Relaxed structures from a DFT study of one N2 molecule in amorphous SiBCN with 8% H (modelled as Si28B24N54C8H10)

They can include metastable forms, forms that only their symmetry keeps from distorting, and reference structures, such as a clean host or a free molecule. Many lattices were held, and may come from another functional. Learned potentials proposed many of the starting structures, and made any amorphous part.

A cell of the film with one added N2 (24 B, 8 C, 10 H, 56 N and 28 Si atoms), relaxed in r2SCAN+rVV10:
126
Lattice="11.104 -0.0794 -0.009 -0.0814 11.1302 0.3757 -0.0096 0.3697 10.8631" pbc="T T T"
N 5.571 5.492 0.25
Si 5.911 3.838 0.275
C 2.45 7.545 0.43
N 9.053 8.946 0.519
N 3.812 10.159 0.458
N 10.759 3.33 0.713
N 2.244 4.786 0.745
B 8.086 7.826 0.679
N 10.913 10.318 1.111
H 5.43 5.835 1.208
B 2.172 6.15 1.219
Si 5.702 8.34 1.218
C 2.106 1.727 1.335
Si 3.885 2.256 1.35
B 9.44 10.148 1.254
Si 1.29 3.415 1.395
B 4.787 10.813 1.376
Si 2.899 9.015 1.549
N 8.922 0.033 1.734
N 4.587 0.798 1.826
Si 10.657 6.457 1.762
N 7.119 7.496 1.758
N 6.093 3.359 1.881
B 9.93 3.634 1.887
C 5.976 10.01 1.869
N 9.529 5.009 2.13
N 1.231 6.358 2.342
B 0.44 9.954 2.318
C 4.276 8.208 2.446
N 1.886 10.026 2.568
N 3.865 3.367 2.722
B 5.029 4.205 2.678
Si 2.048 0.545 2.794
N 9.88 7.493 2.784
Si 7.331 10.729 2.833
B 6.943 2.811 2.922
N 9.881 2.627 3.063
N 5.208 5.468 3.13
B 5.004 9.434 3.06
Si 9.999 0.111 3.228
N 1.124 3.396 3.21
B 8.436 5.07 3.172
B 0.152 2.323 3.293
B 9.546 8.779 3.316
N 0.44 0.967 3.437
N 10.619 9.68 3.44
C 6.735 1.23 3.541
Si 7.289 7.461 3.549
Si 4.884 0.682 3.557
N 7.786 3.821 3.556
B 1.463 6.566 3.75
Si 4.419 6.819 3.672
C 8.105 9.077 3.831
Si 2.732 2.954 3.917
B 9.803 6.606 3.931
N 3.162 1.216 4.031
N 8.398 6.183 4.127
N 4.86 10.099 4.355
Si 9.088 3.128 4.533
N 2.804 6.563 4.471
N 5.829 7.552 4.511
N 8.897 0.112 4.576
C 0.121 6.379 4.592
B 7.8 1.123 4.696
H 5.95 4.077 4.952
Si 0.606 4.588 5.123
B 8.08 9.959 5.076
N 2.294 3.902 5.292
Si 5.616 8.949 5.486
N 8.116 2.188 5.613
N 10.221 3.819 5.633
Si 2.846 5.445 5.814
N 5.929 3.584 5.853
H 0.746 9.201 6.096
N 7.061 9.729 6.057
B 7.305 3.2 6.266
Si 0.114 6.939 6.403
N 4.318 5.385 6.633
N 1.19 5.549 6.726
B 5.054 4.088 6.838
H 8.888 6.706 6.82
N 4.769 8.296 6.819
N 0.69 8.536 6.87
H 7.036 10.231 6.939
N 9.754 6.249 7.11
Si 9.632 4.506 7.18
N 7.967 4.017 7.319
H 4.103 8.893 7.315
Si 4.863 6.74 7.584
H 4.522 1.042 7.792
B 1.027 4.851 8.056
N 5.326 3.538 8.176
N 10.864 4.128 8.415
N 6.296 6.211 8.431
Si 6.765 4.494 8.502
Si 1.142 8.956 8.518
N 4.224 1.27 8.742
N 2.247 5.093 8.779
B 2.417 6.517 8.82
N 3.698 7.064 8.806
N 2.783 9.652 8.958
N 7.01 11.022 8.988
B 4.633 2.619 9.12
N 1.221 7.329 9.101
N 7.363 0.422 9.551
H 8.501 7.543 9.556
N 10.989 9.618 9.556
N 10.352 1.508 9.665
H 9.348 1.449 9.843
Si 3.139 11.116 9.835
N 1.749 0.665 9.881
Si 10.991 3.121 9.876
Si 3.692 8.375 9.919
N 1.582 3.064 10.041
Si 6.298 6.938 10.033
N 7.254 3.982 10.066
Si 2.784 4.291 10.166
N 7.936 7.345 10.381
N 5.377 8.408 10.372
Si 0.098 11.255 10.35
C 4.35 3.32 10.535
H 8.071 4.467 10.45
B 1.098 7.596 10.519
B 10.271 8.813 10.637
B 1.854 1.828 10.73
N 10.855 7.56 11.074

A cell of the film with one added N2 (24 B, 8 C, 10 H, 56 N and 28 Si atoms), relaxed in r2SCAN+rVV10:
126
Lattice="11.104 -0.0794 -0.009 -0.0814 11.1302 0.3757 -0.0096 0.3697 10.8631" pbc="T T T"
Si 5.912 3.837 0.275
N 5.575 5.493 0.252
C 2.451 7.545 0.43
N 9.053 8.947 0.519
N 3.813 10.16 0.458
N 10.759 3.33 0.714
N 2.244 4.786 0.746
B 8.087 7.826 0.679
N 10.913 10.319 1.111
H 5.437 5.835 1.21
B 2.172 6.151 1.219
Si 5.703 8.34 1.218
C 2.107 1.728 1.335
B 9.44 10.149 1.254
Si 3.886 2.257 1.351
Si 1.291 3.416 1.395
B 4.788 10.814 1.376
Si 2.9 9.016 1.548
N 8.923 0.033 1.735
N 4.587 0.798 1.827
Si 10.657 6.457 1.763
N 7.12 7.496 1.758
N 6.093 3.358 1.881
B 9.93 3.634 1.887
C 5.977 10.01 1.868
N 9.53 5.009 2.13
N 1.232 6.358 2.342
B 0.441 9.954 2.318
C 4.277 8.208 2.446
N 1.886 10.026 2.568
N 3.866 3.368 2.723
B 5.029 4.205 2.678
Si 2.049 0.545 2.794
N 9.881 7.492 2.784
Si 7.332 10.729 2.834
B 6.943 2.81 2.922
N 9.882 2.627 3.064
N 5.21 5.469 3.128
B 5.005 9.435 3.059
Si 9.999 0.11 3.228
N 1.125 3.396 3.211
B 8.437 5.07 3.172
B 0.153 2.323 3.294
B 9.547 8.779 3.316
N 0.44 0.967 3.437
N 10.619 9.68 3.44
C 6.736 1.23 3.541
Si 7.29 7.461 3.55
Si 4.885 0.682 3.557
N 7.786 3.821 3.556
B 1.464 6.566 3.75
Si 4.42 6.819 3.672
C 8.106 9.077 3.832
Si 2.732 2.954 3.918
B 9.804 6.605 3.931
N 3.162 1.215 4.032
N 8.399 6.183 4.128
N 4.862 10.099 4.355
Si 9.088 3.128 4.534
N 2.805 6.561 4.47
N 5.83 7.551 4.511
N 8.898 0.112 4.577
C 0.122 6.378 4.592
B 7.801 1.123 4.696
H 5.951 4.078 4.952
Si 0.607 4.588 5.123
B 8.081 9.959 5.077
N 2.295 3.901 5.294
Si 5.617 8.948 5.486
N 8.117 2.188 5.614
N 10.221 3.819 5.633
Si 2.847 5.444 5.814
N 5.93 3.584 5.852
H 0.747 9.201 6.097
N 7.062 9.727 6.058
B 7.306 3.2 6.266
Si 0.115 6.939 6.403
N 4.318 5.385 6.633
N 1.19 5.549 6.726
B 5.054 4.088 6.838
H 8.889 6.707 6.822
N 4.77 8.296 6.819
N 0.691 8.536 6.87
H 7.033 10.232 6.938
N 9.755 6.249 7.11
Si 9.633 4.506 7.181
N 7.967 4.018 7.319
H 4.105 8.893 7.316
Si 4.863 6.74 7.584
H 4.514 1.048 7.788
B 1.027 4.851 8.056
N 5.327 3.538 8.176
N 10.864 4.128 8.415
N 6.297 6.211 8.431
Si 6.766 4.493 8.503
Si 1.143 8.956 8.519
N 4.218 1.274 8.74
N 2.247 5.093 8.779
B 2.417 6.517 8.82
N 3.699 7.063 8.806
N 2.784 9.652 8.958
N 6.945 11.013 8.991
B 4.632 2.62 9.12
N 1.222 7.329 9.101
N 7.362 0.428 9.525
H 8.501 7.545 9.555
N 10.991 9.617 9.557
N 10.352 1.508 9.664
H 9.348 1.448 9.838
Si 3.139 11.116 9.834
N 1.749 0.664 9.883
Si 10.991 3.12 9.876
Si 3.693 8.375 9.919
N 1.582 3.064 10.042
Si 6.3 6.938 10.033
N 7.255 3.98 10.066
Si 2.784 4.291 10.167
N 7.937 7.345 10.381
N 5.377 8.407 10.372
Si 0.098 11.255 10.35
C 4.35 3.321 10.535
H 8.072 4.464 10.45
B 1.098 7.596 10.519
B 10.272 8.813 10.637
B 1.854 1.828 10.73
N 10.856 7.56 11.074

A cell of the film with one added N2 (24 B, 8 C, 10 H, 56 N and 28 Si atoms), relaxed in r2SCAN+rVV10:
126
Lattice="10.8707 -0.2289 -0.0519 -0.2231 10.5665 0.1916 -0.0563 0.1841 11.2328" pbc="T T T"
H 7.136 0.143 0.083
H 8.922 4.264 0.073
N 10.809 0.007 0.339
Si 4.984 7.102 0.445
N 2.233 1.043 0.618
N 3.284 4.323 0.619
H 2.522 3.665 0.721
Si 8.478 2.13 0.798
N 9.197 3.673 0.86
B 0.847 1.216 0.967
N 6.679 7.359 0.981
N 8.705 8.894 1.062
B 9.358 10.222 1.18
Si 5.674 2.997 1.526
N 3.852 6.823 1.641
N 8.997 0.742 1.709
N 6.961 1.947 1.668
N 4.172 10.143 1.698
Si 3.265 0.838 1.966
N 0.589 2.121 2.035
Si 3.914 5.123 2.04
B 9.306 4.274 2.179
Si 7.083 5.96 2.212
Si 7.571 8.445 2.329
N 4.322 2.19 2.5
C 5.776 4.62 2.461
N 8.681 5.482 2.553
Si 7.624 0.825 2.756
N 6.749 9.802 2.895
B 0.477 3.164 3.025
B 0.633 1.098 3.123
Si 5.047 9.669 3.123
N 10.046 3.543 3.19
Si 3.209 7.171 3.182
H 0.904 7.529 3.303
C 2.054 0.498 3.414
N 2.803 5.404 3.36
N 1.776 8.026 3.498
C 7.355 7.195 3.622
N 4.538 8.182 3.792
N 10.481 0.897 4.078
B 8.51 6.096 4.099
N 5.201 0.227 4.195
Si 4.747 1.839 4.194
N 7.904 1.777 4.191
B 2.316 1.863 4.314
Si 9.504 2.37 4.296
C 1.483 3.159 4.286
B 2.486 4.396 4.436
Si 6.221 4.507 4.423
Si 1.584 9.411 4.48
Si 5.834 7.407 4.625
N 9.749 6.621 4.849
N 5.216 5.84 4.88
N 7.82 4.988 4.976
H 10.398 5.839 4.973
N -0.039 9.485 5.134
B 0.107 0.327 5.26
N 3.392 1.778 5.287
C 5.762 2.896 5.282
H 5.052 10.329 5.295
B 7.097 2.021 5.406
N 3.266 4.506 5.619
B 0.657 2.562 5.678
B 4.034 5.758 5.665
N 10.169 2.831 5.837
Si 10.172 7.908 5.917
N 2.536 9.389 5.922
N 6.088 8.068 6.249
Si 2.84 0.469 6.283
C 0.978 1.121 6.392
B 7.941 5.14 6.447
Si 4.302 3.464 6.502
N 7.753 1.449 6.577
B 7.485 7.7 6.598
N 8.651 8.561 6.702
C 3.693 6.77 6.758
N 0.678 7.569 6.955
Si 2.387 8.017 7.016
Si 9.096 2.537 7.109
B 5.033 7.51 7.071
N 7.641 6.38 7.204
N 8.126 3.96 7.312
N 5.223 4.684 7.447
H 0.512 6.67 7.416
N 3.942 0.229 7.595
B 7.207 1.141 7.873
N 3.545 2.783 7.943
Si 0.346 0.75 8.146
B 4.283 5.737 8.081
Si 6.613 3.978 8.159
Si 8.586 9.256 8.314
Si 4.559 1.527 8.547
N 9.93 1.73 8.48
N 5.187 7.15 8.544
N 8 0.153 8.611
C 6.277 2.161 8.632
N 2.942 8.608 8.625
N 10.196 9.605 8.694
B 2.75 10.069 8.686
Si 6.972 6.663 8.8
H -0.031 9.053 8.85
B 2.94 3.689 8.919
N 1.825 0.309 9.051
N 3.386 5.056 9.206
B 8.77 1.238 9.289
B 4.158 8.112 9.257
N 6.954 5.097 9.513
N 7.786 8.077 9.471
N 2.041 2.978 9.788
N 4.18 0.891 10.14
B 6.717 2.433 10.116
Si 2.499 1.361 10.215
N 8.077 1.982 10.376
H 1.503 3.522 10.454
B 5.992 4.777 10.537
B 3.727 5.102 10.621
N 4.441 8.537 10.611
N 5.912 3.398 10.991
N 5.02 5.773 10.951
Si 7.429 8.713 11.064
N 0.523 6.638 11.157
N 0.754 7.726 11.19
N 6.362 10.074 11.169
H 0.102 10.283 11.227
Si 4.664 10.162 11.258

A cell of the film with one added N2 (24 B, 8 C, 10 H, 56 N and 28 Si atoms), relaxed in r2SCAN+rVV10:
126
Lattice="10.8707 -0.2289 -0.0519 -0.2231 10.5665 0.1916 -0.0563 0.1841 11.2328" pbc="T T T"
H 7.125 0.126 0.06
H 8.905 4.245 0.055
N 0.683 7.285 0.226
N 10.799 -0.011 0.32
Si 4.973 7.083 0.426
N 2.224 1.024 0.6
N 3.272 4.304 0.6
H 2.52 3.635 0.7
Si 8.472 2.112 0.78
N 9.195 3.657 0.838
B 0.839 1.197 0.949
N 6.668 7.342 0.962
N 8.693 8.876 1.041
B 9.348 10.202 1.161
Si 5.666 2.979 1.508
N 3.843 6.803 1.623
N 8.989 0.723 1.691
N 6.956 1.932 1.651
N 4.163 10.123 1.679
Si 3.256 0.819 1.948
N 0.579 2.102 2.017
Si 3.903 5.104 2.021
B 9.296 4.255 2.16
Si 7.074 5.941 2.194
Si 7.561 8.427 2.309
C 5.766 4.602 2.442
N 4.315 2.17 2.482
N 8.671 5.462 2.533
Si 7.616 0.807 2.738
N 6.739 9.784 2.875
B 0.468 3.145 3.007
B 0.624 1.078 3.106
Si 5.037 9.649 3.104
N 10.036 3.524 3.171
Si 3.2 7.153 3.163
H 0.898 7.532 3.245
N 2.793 5.384 3.342
C 2.045 0.48 3.397
N 1.771 8.008 3.482
C 7.346 7.177 3.603
N 4.529 8.162 3.773
N 10.472 0.879 4.06
B 8.5 6.078 4.082
N 5.191 0.207 4.176
Si 4.738 1.819 4.176
N 7.896 1.756 4.174
B 2.307 1.844 4.297
Si 9.495 2.351 4.279
C 1.474 3.139 4.269
B 2.477 4.377 4.418
Si 6.211 4.488 4.404
Si 1.575 9.392 4.462
Si 5.824 7.388 4.606
N 9.738 6.602 4.831
N 5.207 5.82 4.861
N 7.81 4.969 4.957
H 10.39 5.822 4.953
N -0.049 9.466 5.114
B 0.098 0.308 5.242
N 3.383 1.759 5.27
C 5.753 2.876 5.263
H 5.042 10.308 5.276
B 7.088 2.001 5.388
N 3.257 4.486 5.601
B 4.024 5.738 5.646
B 0.649 2.542 5.66
N 10.161 2.811 5.819
Si 10.162 7.889 5.897
N 2.527 9.369 5.903
N 6.078 8.048 6.231
Si 2.831 0.449 6.265
C 0.969 1.101 6.375
B 7.932 5.12 6.428
Si 4.292 3.443 6.483
N 7.744 1.43 6.56
B 7.474 7.681 6.579
C 3.683 6.751 6.739
N 8.641 8.542 6.683
N 0.666 7.553 6.94
Si 2.375 7.997 6.997
Si 9.088 2.518 7.092
B 5.022 7.49 7.052
N 7.63 6.36 7.186
N 8.116 3.94 7.293
N 5.214 4.665 7.427
H 0.493 6.668 7.424
N 3.931 0.208 7.58
B 7.198 1.122 7.856
N 3.535 2.763 7.923
Si 0.336 0.729 8.129
Si 6.603 3.959 8.139
B 4.274 5.717 8.062
Si 8.574 9.237 8.294
Si 4.55 1.507 8.529
N 9.922 1.709 8.463
N 5.176 7.13 8.525
N 7.991 0.134 8.593
C 6.268 2.142 8.614
N 2.93 8.587 8.606
N 10.185 9.584 8.676
B 2.738 10.046 8.667
Si 6.962 6.643 8.781
H -0.044 9.025 8.806
B 2.93 3.669 8.898
N 1.815 0.285 9.037
N 3.379 5.035 9.186
B 4.146 8.091 9.238
B 8.761 1.219 9.272
N 7.771 8.06 9.45
N 6.944 5.078 9.495
N 2.032 2.956 9.767
N 4.171 0.874 10.123
B 6.708 2.415 10.098
Si 2.491 1.341 10.197
N 8.068 1.964 10.358
H 1.493 3.499 10.433
B 5.98 4.759 10.518
B 3.717 5.083 10.601
N 0.414 6.812 10.587
N 4.429 8.518 10.592
N 5.009 5.754 10.932
N 5.903 3.38 10.973
Si 7.417 8.695 11.043
N 6.351 10.056 11.149
Si 4.653 10.144 11.239
H 0.09 10.271 11.199

A cell of the film with one added N2 (24 B, 8 C, 10 H, 56 N and 28 Si atoms), relaxed in r2SCAN+rVV10:
126
Lattice="10.8707 -0.2289 -0.0519 -0.2231 10.5665 0.1916 -0.0563 0.1841 11.2328" pbc="T T T"
H 7.138 0.125 -0.027
N 10.811 -0.012 0.228
N 0.616 6.945 0.217
Si 4.986 7.083 0.334
N 2.237 1.025 0.508
N 3.287 4.303 0.508
H 2.537 3.631 0.609
Si 8.485 2.112 0.688
N 9.207 3.657 0.746
B 0.852 1.197 0.857
N 6.681 7.342 0.871
N 8.707 8.875 0.949
B 9.361 10.202 1.069
Si 5.679 2.979 1.417
N 3.854 6.803 1.53
N 9.002 0.723 1.599
N 6.969 1.932 1.559
N 4.176 10.124 1.588
Si 3.269 0.819 1.857
N 0.592 2.101 1.925
Si 3.916 5.104 1.93
B 9.309 4.255 2.068
Si 7.086 5.942 2.103
Si 7.574 8.427 2.218
N 4.327 2.17 2.39
C 5.779 4.602 2.351
N 8.683 5.463 2.441
Si 7.628 0.807 2.646
N 6.752 9.784 2.783
B 0.48 3.145 2.916
B 0.636 1.079 3.014
Si 5.05 9.649 3.013
N 10.049 3.524 3.078
Si 3.211 7.153 3.07
H 0.91 7.536 3.144
C 2.057 0.48 3.305
N 2.807 5.385 3.25
N 1.782 8.011 3.386
C 7.358 7.177 3.511
N 4.541 8.162 3.681
N 10.484 0.879 3.968
B 8.513 6.078 3.99
N 5.204 0.208 4.085
Si 4.751 1.819 4.085
N 7.908 1.757 4.082
B 2.32 1.844 4.205
Si 9.507 2.352 4.187
C 1.486 3.14 4.177
B 2.489 4.378 4.326
Si 6.224 4.488 4.313
Si 1.587 9.392 4.37
Si 5.836 7.388 4.515
N 9.75 6.603 4.739
N 5.22 5.821 4.77
N 7.823 4.969 4.866
H 10.406 5.826 4.857
N -0.036 9.467 5.022
B 0.11 0.308 5.15
N 3.396 1.759 5.178
C 5.766 2.877 5.172
H 5.056 10.308 5.185
B 7.101 2.002 5.296
N 3.27 4.487 5.509
B 0.661 2.543 5.569
B 4.037 5.739 5.554
N 10.173 2.812 5.727
Si 10.174 7.89 5.806
N 2.539 9.369 5.811
N 6.09 8.05 6.139
Si 2.843 0.449 6.173
C 0.982 1.101 6.283
B 7.945 5.121 6.337
Si 4.305 3.444 6.392
N 7.757 1.431 6.468
B 7.487 7.682 6.488
C 3.695 6.751 6.648
N 8.653 8.543 6.591
N 0.678 7.555 6.849
Si 2.387 7.997 6.905
Si 9.101 2.518 7
B 5.034 7.491 6.96
N 7.642 6.361 7.094
N 8.129 3.941 7.202
N 5.226 4.665 7.336
H 0.503 6.672 7.336
N 3.944 0.209 7.488
B 7.211 1.123 7.764
N 3.547 2.763 7.832
Si 0.349 0.73 8.037
Si 6.616 3.96 8.048
B 4.285 5.718 7.971
Si 8.587 9.238 8.203
Si 4.563 1.508 8.438
N 9.934 1.71 8.371
N 5.188 7.13 8.433
N 8.003 0.135 8.502
C 6.28 2.143 8.522
N 2.941 8.587 8.515
N 10.198 9.584 8.586
B 2.751 10.047 8.575
Si 6.974 6.644 8.69
H -0.031 9.026 8.719
B 2.943 3.67 8.808
N 1.828 0.287 8.944
N 3.39 5.036 9.095
B 4.158 8.092 9.146
B 8.774 1.22 9.18
N 6.957 5.079 9.403
N 7.783 8.061 9.358
N 2.044 2.957 9.676
N 4.184 0.875 10.032
B 6.721 2.415 10.006
Si 2.504 1.342 10.105
N 8.081 1.964 10.266
H 1.505 3.5 10.343
B 5.994 4.759 10.427
B 3.73 5.083 10.51
N 0.332 6.647 10.473
N 4.442 8.519 10.501
N 5.023 5.755 10.84
N 5.916 3.38 10.881
Si 7.43 8.695 10.952
Si 4.666 10.144 11.148
N 6.364 10.057 11.058
H 0.101 10.273 11.104
H 8.858 4.43 11.196

A cell of the film with one added N2 (24 B, 8 C, 10 H, 56 N and 28 Si atoms), relaxed in r2SCAN+rVV10:
126
Lattice="10.8707 -0.2289 -0.0519 -0.2231 10.5665 0.1916 -0.0563 0.1841 11.2328" pbc="T T T"
H 7.137 0.126 0.149
H 8.903 4.247 0.139
N 10.81 -0.013 0.403
N 0.614 6.4 0.522
Si 4.985 7.085 0.508
N 2.235 1.023 0.681
N 3.292 4.3 0.684
H 2.526 3.647 0.789
Si 8.479 2.112 0.86
N 9.197 3.658 0.92
B 0.85 1.196 1.03
N 6.679 7.343 1.045
N 8.705 8.876 1.125
B 9.359 10.203 1.244
Si 5.675 2.98 1.589
N 6.962 1.929 1.73
N 3.852 6.805 1.704
N 8.999 0.724 1.772
N 4.174 10.125 1.761
Si 3.267 0.821 2.03
N 0.591 2.103 2.097
Si 3.916 5.106 2.104
B 9.307 4.258 2.24
Si 7.084 5.943 2.276
Si 7.572 8.428 2.393
C 5.778 4.603 2.524
N 4.324 2.172 2.565
N 8.682 5.465 2.615
Si 7.626 0.808 2.819
N 6.75 9.785 2.958
B 0.48 3.148 3.086
B 0.635 1.08 3.186
N 10.048 3.526 3.249
Si 3.21 7.153 3.245
Si 5.049 9.651 3.186
N 2.808 5.386 3.425
H 0.906 7.508 3.369
C 2.055 0.48 3.477
N 1.777 8.008 3.56
C 7.356 7.178 3.686
N 4.539 8.164 3.854
N 10.482 0.881 4.14
B 8.511 6.08 4.162
N 5.203 0.21 4.258
Si 4.748 1.821 4.258
N 7.906 1.761 4.253
C 1.485 3.141 4.348
B 2.318 1.845 4.377
Si 9.506 2.354 4.357
B 2.488 4.379 4.5
Si 6.222 4.49 4.486
Si 1.585 9.392 4.543
Si 5.835 7.389 4.689
N 5.218 5.822 4.945
N 9.75 6.604 4.912
N 7.822 4.97 5.039
H 10.399 5.822 5.037
N -0.039 9.468 5.196
B 0.108 0.31 5.323
C 5.763 2.879 5.346
N 3.393 1.76 5.351
H 5.057 10.311 5.359
B 7.098 2.005 5.468
B 0.659 2.544 5.74
N 3.268 4.488 5.684
B 4.036 5.74 5.729
N 10.171 2.815 5.898
Si 10.173 7.891 5.981
N 2.537 9.371 5.985
Si 2.841 0.451 6.346
N 6.089 8.051 6.313
C 0.979 1.103 6.455
B 7.943 5.123 6.51
N 7.755 1.433 6.638
Si 4.303 3.446 6.567
B 7.486 7.684 6.662
C 3.694 6.753 6.822
N 8.652 8.545 6.766
N 0.68 7.55 7.015
B 5.034 7.493 7.134
Si 2.387 7.999 7.079
Si 9.098 2.52 7.171
N 7.641 6.363 7.267
N 8.128 3.943 7.375
N 5.223 4.667 7.512
H 0.511 6.657 7.485
N 3.942 0.212 7.66
B 7.208 1.125 7.934
N 3.545 2.766 8.007
B 4.284 5.721 8.146
Si 0.347 0.732 8.21
Si 6.615 3.962 8.222
Si 8.587 9.239 8.379
N 9.931 1.714 8.542
Si 4.561 1.51 8.611
N 5.187 7.132 8.608
N 8 0.136 8.671
C 6.278 2.145 8.694
N 2.943 8.591 8.687
B 2.749 10.05 8.749
N 10.195 9.59 8.763
Si 6.973 6.646 8.863
B 2.94 3.672 8.983
H -0.037 9.041 8.962
N 1.827 0.29 9.117
N 3.386 5.039 9.271
B 4.158 8.094 9.32
B 8.771 1.221 9.35
N 7.783 8.062 9.533
N 6.957 5.081 9.577
N 2.042 2.96 9.853
N 4.183 0.876 10.205
B 6.719 2.416 10.178
Si 2.502 1.343 10.279
N 8.079 1.965 10.438
H 1.509 3.501 10.524
B 5.994 4.761 10.601
B 3.73 5.083 10.686
N 4.443 8.521 10.674
N 5.022 5.755 11.014
N 0.429 7.408 11.017
N 5.915 3.382 11.054
Si 7.429 8.696 11.127
N 6.364 10.058 11.233
Si 4.666 10.146 11.321
H 0.098 10.269 11.28

A cell of the film with one added N2 (24 B, 8 C, 10 H, 56 N and 28 Si atoms), relaxed in r2SCAN+rVV10:
126
Lattice="10.9012 0.1096 -0.1954 0.1128 10.5023 0.195 -0.1975 0.1943 11.1791" pbc="T T T"
N 1.055 0.578 0.001
B 2.428 1.24 0.047
Si 7.83 2.059 0.11
N 7.615 3.761 0.101
N 5.041 3.921 0.117
B 7.402 7.067 0.091
H 8.491 4.267 0.227
N 0.301 7.453 0.247
Si 3.376 3.791 0.491
N 10.824 3.095 0.699
B 9.886 7.256 0.652
B 1.659 7.612 0.799
Si 9.982 1.527 0.935
Si 3.521 9.652 0.898
N 2.733 2.307 0.999
Si 6.367 4.508 1.106
N 7.08 6.057 1.065
B 6.139 8.655 1.183
N 5.21 9.755 1.164
B 1.117 10.518 1.573
N 3.18 4.9 1.71
N 10.635 0.198 1.815
N 8.491 1.848 1.752
B 1.907 5.519 1.915
N 9.579 6.848 2.035
N 1.989 6.987 2.037
B 0.366 3.447 2.186
N 0.715 4.866 2.285
C 2.52 10.385 2.321
Si 7.877 6.799 2.388
N 6.931 8.27 2.35
Si 2.377 1.882 2.593
C 5.713 4.314 2.965
Si 10.731 6.047 3.149
H 6.924 8.953 3.104
B 8.405 1.963 3.167
Si 3.89 4.482 3.165
Si 10.677 0.817 3.42
C 0.619 2.363 3.366
N 3.456 2.765 3.58
Si 2.346 7.095 3.697
N 7.728 5.85 3.774
N 9.024 0.906 4.033
N 7.783 3.024 4.007
B 6.362 5.341 4.003
Si 2.865 9.985 4.064
Si 6.056 2.735 4.209
N 3.103 5.622 4.244
N 0.703 7.177 4.211
N 3.293 8.373 4.282
Si 8.532 4.468 4.463
C 10.311 4.722 4.521
N 1.209 10.396 4.645
N 6.419 0.953 4.739
N 3.847 0.362 4.938
B 7.956 0.497 4.989
B 3.422 2.997 5.027
H 4.012 8.136 4.961
Si 0.565 3.116 5.123
H 9.399 7.038 5.061
B 5.274 0.233 5.387
N 4.824 3.335 5.448
N 5.953 5.548 5.359
B 0.705 9.637 5.604
N 2.201 3.534 5.686
B 0.533 7.277 5.689
H 3.292 0.253 5.806
Si 2.597 5.24 5.901
N 9.998 6.87 5.884
B 4.966 4.687 5.972
B 9.915 5.345 5.994
N 8.289 4.908 6.229
N 1.627 6.574 6.386
Si 7.071 6.193 6.549
N 7.662 7.811 6.477
C 8.544 10.275 6.532
N 0.029 2.03 6.553
C 0.248 8.811 6.594
Si 9.397 8.312 6.841
N 5.548 9.928 6.814
N 4.016 5.301 6.876
Si 9.597 1.092 7.022
B 8.885 3.864 7.168
Si 7.139 9.313 7.248
C 10.315 4.447 7.258
H 7.505 2.254 7.356
N 8.496 2.491 7.389
H 2.485 0.764 7.813
B 0.073 2.95 7.761
B 1.584 6.618 7.789
N 2.711 10.252 7.932
N 6.242 5.936 8.063
Si 1.095 9.464 8.126
Si 4.37 9.651 8.111
N 4.998 2.489 8.183
Si 4.554 6.306 8.177
N 3.919 2.651 8.414
N 1.599 5.278 8.35
N 4.166 7.995 8.41
B 0.159 5.017 8.539
N 10.737 10.732 8.49
N 9.556 7.875 8.576
H 6.816 6.223 8.856
C 1.397 7.752 8.856
N 7.309 8.836 8.944
N 0.169 2.665 9.234
B 2.429 5.134 9.485
B 8.479 8.149 9.456
N 5.279 10.094 9.516
N 3.611 5.98 9.606
Si 10.591 1.229 9.686
N 10.551 5.472 9.678
Si 3.02 7.649 9.729
Si -0.071 7.125 9.779
B 6.234 9.049 9.84
H 5.052 4.322 10.322
N 1.999 4.291 10.52
N 9.071 1.455 10.576
Si 0.297 3.89 10.551
Si 4.966 0.494 10.732
N 3.276 0.697 10.687
N 6.087 1.717 10.935
N 8.553 7.598 10.856
N 6.178 8.244 11.041
H 5.519 2.595 11.076
N 2.643 8.447 11.264
